Relaxed structures: P-3m1 SnSe2(0001) on P63/mmc MoS2(0001)

3 cells of SnSe2(0001) on 4 of MoS2(0001), with [01-10] along [11-20]; the film is strained by −4.4% and −4.4% in the plane and +4.3% along its normal. The learned potential PET-MAD placed the film on the substrate, for up to three pairs of terminations. DFT then relaxed up to 6 Å on each side of the interface, with the rest of the substrate held and the rest of the film rigid, and the same atoms of each slab alone.

The interface (16 Mo, 32 S, 24 Se and 12 Sn atoms), relaxed in r2SCAN+rVV10:
84
Lattice="6.3495 0 0 -3.1748 5.4989 0 0 0 61.44" pbc="T T F"
S 1.586 0.918 6.935
S 4.761 0.918 6.935
S -0.001 3.667 6.935
S 3.174 3.667 6.935
Mo -0.002 1.833 8.491
Mo 3.173 1.833 8.491
Mo -1.59 4.583 8.491
Mo 1.585 4.583 8.491
S 1.585 0.918 10.046
S 4.76 0.918 10.046
S -0.002 3.668 10.046
S 3.173 3.668 10.046
S 0 1.833 13.096
S 3.175 1.833 13.096
S -1.587 4.582 13.096
S 1.587 4.582 13.096
Mo 1.587 0.916 14.652
Mo 4.762 0.916 14.652
Mo 0 3.666 14.652
Mo 3.175 3.666 14.652
S 0 1.833 16.207
S 3.175 1.833 16.207
S -1.587 4.582 16.207
S 1.587 4.582 16.207
S 1.587 0.916 19.297
S 4.762 0.916 19.297
S 0 3.666 19.297
S 3.175 3.666 19.297
Mo 0 1.833 20.853
Mo 3.175 1.833 20.853
Mo -1.587 4.582 20.853
Mo 1.587 4.582 20.853
S 1.587 0.916 22.409
S 4.762 0.916 22.409
S 0 3.666 22.409
S 3.175 3.666 22.409
S 0.003 1.831 25.443
S 3.175 1.831 25.444
S -1.582 4.578 25.444
S 1.59 4.584 25.444
Mo 1.587 0.911 27
Mo 4.764 0.918 27.001
Mo 0.007 3.66 27
Mo 3.176 3.663 26.999
S 0.004 1.83 28.564
S 3.167 1.831 28.556
S -1.578 4.571 28.552
S 1.594 4.591 28.556
Se 4.313 1.756 31.89
Se 1.132 3.585 31.887
Se -2.043 5.435 31.891
Sn 2.192 1.76 33.516
Sn -0.981 3.589 33.511
Sn 2.195 5.423 33.514
Se 0.073 1.758 35.145
Se 3.253 3.59 35.142
Se 0.076 5.424 35.138
Se 4.306 1.761 38.316
Se 1.132 3.594 38.316
Se -2.043 5.427 38.316
Sn 2.19 1.763 39.949
Sn -0.985 3.596 39.949
Sn 2.19 5.429 39.949
Se 0.073 1.76 41.58
Se 3.248 3.593 41.58
Se 0.073 5.426 41.58
Se 4.306 1.761 44.802
Se 1.132 3.594 44.802
Se -2.043 5.427 44.802
Sn 2.19 1.763 46.435
Sn -0.985 3.596 46.435
Sn 2.19 5.429 46.435
Se 0.073 1.76 48.066
Se 3.248 3.593 48.066
Se 0.073 5.426 48.066
Se 4.307 1.763 51.251
Se 1.132 3.596 51.251
Se -2.043 5.429 51.251
Sn 2.193 1.766 52.882
Sn -0.982 3.599 52.882
Sn 2.193 5.432 52.882
Se 0.075 1.765 54.505
Se 3.25 3.598 54.505
Se 0.075 5.431 54.505

The strained slab of P-3m1 SnSe2(0001) alone (24 Se and 12 Sn atoms), relaxed in r2SCAN+rVV10:
36
Lattice="6.3495 0 0 -3.1748 5.4989 0 0 0 35.84" pbc="T T F"
Se 4.309 1.757 6.609
Se 1.134 3.589 6.609
Se -2.04 5.422 6.608
Sn 2.193 1.755 8.231
Sn -0.981 3.589 8.231
Sn 2.194 5.421 8.231
Se 0.076 1.756 9.863
Se 3.249 3.589 9.861
Se 0.076 5.422 9.861
Se 4.306 1.761 13.043
Se 1.132 3.594 13.043
Se -2.043 5.427 13.043
Sn 2.19 1.763 14.676
Sn -0.985 3.596 14.676
Sn 2.19 5.429 14.676
Se 0.073 1.76 16.307
Se 3.248 3.593 16.307
Se 0.073 5.426 16.307
Se 4.306 1.761 19.529
Se 1.132 3.594 19.529
Se -2.043 5.427 19.529
Sn 2.19 1.763 21.162
Sn -0.985 3.596 21.162
Sn 2.19 5.429 21.162
Se 0.073 1.76 22.793
Se 3.248 3.593 22.793
Se 0.073 5.426 22.793
Se 4.307 1.763 25.978
Se 1.132 3.596 25.978
Se -2.043 5.429 25.978
Sn 2.193 1.766 27.608
Sn -0.982 3.599 27.608
Sn 2.193 5.432 27.608
Se 0.075 1.765 29.232
Se 3.25 3.598 29.232
Se 0.075 5.431 29.232
